Relaxed structures: Pnma HfSi(210) on P63mc AlN(11-20)

1 cell of HfSi(210) on 2 of AlN(11-20), with [001] along [1-100]; the film is strained by +2.9% and −2.3% in the plane and −0.2% along its normal. The learned potential PET-MAD placed the film on the substrate, for up to three pairs of terminations. DFT then relaxed up to 6 Å on each side of the interface, with the rest of the substrate held and the rest of the film rigid, and the same atoms of each slab alone.

The interface (48 Al, 20 Hf, 48 N and 20 Si atoms), relaxed in r2SCAN+rVV10:
136
Lattice="0 5.3721 0 -9.9436 0 0 0 0 43.2" pbc="T T F"
N -6.837 0.896 6.653
N -1.865 0.896 6.653
N -9.321 4.478 6.654
N -4.349 4.478 6.654
Al -5.074 0.734 6.824
Al -0.103 0.734 6.824
Al -7.559 4.64 6.821
Al -2.587 4.64 6.821
Al -7.456 1.804 8.136
Al -2.484 1.804 8.136
Al -4.971 3.568 8.136
Al 0.001 3.568 8.136
N -9.352 1.79 8.174
N -4.381 1.79 8.174
N -6.867 3.582 8.172
N -1.895 3.582 8.172
N -6.881 0.905 9.729
Al -4.981 0.891 9.748
N -1.909 0.905 9.729
Al -0.009 0.891 9.748
N -9.366 4.468 9.729
Al -7.466 4.482 9.748
N -4.394 4.468 9.729
Al -2.494 4.482 9.748
N -9.361 1.79 11.282
Al -7.466 1.794 11.284
N -4.389 1.79 11.282
Al -2.494 1.794 11.284
N -6.876 3.582 11.281
Al -4.98 3.579 11.283
N -1.904 3.582 11.281
Al -0.009 3.579 11.283
N -6.878 0.895 12.83
Al -4.98 0.895 12.83
N -1.906 0.895 12.83
Al -0.008 0.895 12.83
N -9.364 4.477 12.83
Al -7.466 4.477 12.83
N -4.392 4.477 12.83
Al -2.494 4.477 12.83
N -9.364 1.791 14.381
Al -7.466 1.791 14.381
N -4.392 1.791 14.381
Al -2.494 1.791 14.381
N -6.878 3.581 14.381
Al -4.98 3.581 14.381
N -1.906 3.581 14.381
Al -0.008 3.581 14.381
N -6.878 0.895 15.932
Al -4.98 0.895 15.932
N -1.906 0.895 15.932
Al -0.008 0.895 15.932
N -9.364 4.477 15.932
Al -7.466 4.477 15.932
N -4.392 4.477 15.932
Al -2.494 4.477 15.932
N -9.364 1.791 17.483
Al -7.466 1.791 17.483
N -4.392 1.791 17.483
Al -2.494 1.791 17.483
N -6.878 3.581 17.483
Al -4.98 3.581 17.483
N -1.906 3.581 17.483
Al -0.008 3.581 17.483
N -6.876 0.883 19.023
Al -4.981 0.9 19.035
N -1.902 0.904 19.029
Al -0.004 0.886 19.03
N -9.364 4.463 19.045
Al -7.464 4.465 19.042
N -4.391 4.481 19.043
Al -2.493 4.487 19.034
N -9.359 1.764 20.585
Al -7.461 1.766 20.57
N -4.389 1.804 20.582
Al -2.497 1.822 20.558
N -6.875 3.558 20.592
Al -4.98 3.594 20.6
N -1.91 3.612 20.6
Al -0.008 3.556 20.596
N -6.848 0.824 22.09
Al -0.005 0.839 22.131
N -1.891 0.947 22.107
Al -4.967 0.922 22.152
N -9.354 4.426 22.164
Al -7.469 4.421 22.173
N -4.39 4.513 22.177
Al -2.491 4.547 22.157
Al -2.47 1.97 23.544
N -9.327 1.679 23.649
Al -7.475 1.733 23.565
N -4.317 1.889 23.622
Al -9.926 3.483 23.703
N -6.905 3.458 23.667
Al -5.074 3.59 23.659
N -1.851 3.725 23.683
Si -6.633 0.59 25.631
Hf -9.223 0.652 25.672
Si -1.676 1.638 25.819
Hf -4.264 1.783 25.781
Hf -2.168 4.389 25.862
Hf -7.156 3.267 26.095
Si -4.779 4.425 26.194
Si -9.755 3.35 26.324
Si -3.897 0.511 28.123
Si -8.868 1.806 28.098
Hf -6.532 0.481 28.282
Hf -1.565 1.851 28.365
Hf -4.473 3.151 28.735
Hf -9.439 4.555 28.747
Si -7.101 3.252 28.882
Si -2.13 4.456 28.852
Si -1.205 0.533 30.628
Si -6.152 1.774 30.624
Hf -3.836 0.464 30.802
Hf -8.806 1.839 30.8
Hf -1.776 3.149 31.276
Hf -6.745 4.527 31.275
Si -9.376 4.457 31.448
Si -4.431 3.217 31.453
Si -8.485 0.554 33.122
Si -3.514 1.753 33.122
Hf -1.178 0.45 33.331
Hf -6.152 1.847 33.331
Hf -9.086 3.142 33.82
Hf -4.113 4.534 33.819
Si -1.784 3.179 33.955
Si -6.756 4.493 33.955
Hf -8.514 0.471 35.757
Hf -3.543 1.827 35.757
Si -5.854 0.497 35.917
Si -0.884 1.804 35.915
Hf -6.449 3.132 36.186
Hf -1.477 4.543 36.185
Si -9.05 3.259 36.629
Si -4.077 4.414 36.627

The strained slab of Pnma HfSi(210) alone (20 Hf and 20 Si atoms), relaxed in r2SCAN+rVV10:
40
Lattice="0 5.3721 0 -9.9436 0 0 0 0 25.6" pbc="T T F"
Si -6.638 0.589 7.215
Si -1.667 1.738 7.216
Hf -9.229 0.471 7.661
Hf -4.258 1.856 7.66
Si -9.829 3.208 7.899
Si -4.858 4.492 7.899
Hf -7.185 3.176 8.07
Hf -2.213 4.523 8.07
Si -3.925 0.492 9.873
Si -8.897 1.835 9.874
Hf -6.567 0.475 10.024
Hf -1.595 1.852 10.026
Hf -4.508 3.15 10.503
Hf -9.48 4.551 10.503
Si -7.147 3.255 10.71
Si -2.175 4.443 10.71
Si -1.25 0.544 12.391
Si -6.198 1.785 12.387
Hf -3.882 0.475 12.565
Hf -8.852 1.85 12.562
Hf -1.822 3.16 13.038
Hf -6.791 4.538 13.037
Si -4.476 3.228 13.215
Si -9.422 4.468 13.21
Si -8.53 0.565 14.885
Si -3.56 1.764 14.884
Hf -1.224 0.461 15.093
Hf -6.197 1.858 15.093
Hf -9.132 3.153 15.583
Hf -4.159 4.545 15.581
Si -1.83 3.19 15.718
Si -6.802 4.504 15.717
Hf -8.56 0.482 17.52
Hf -3.588 1.838 17.519
Si -5.9 0.508 17.679
Si -0.929 1.815 17.677
Hf -6.494 3.143 17.948
Hf -1.522 4.554 17.948
Si -9.095 3.27 18.392
Si -4.123 4.425 18.39
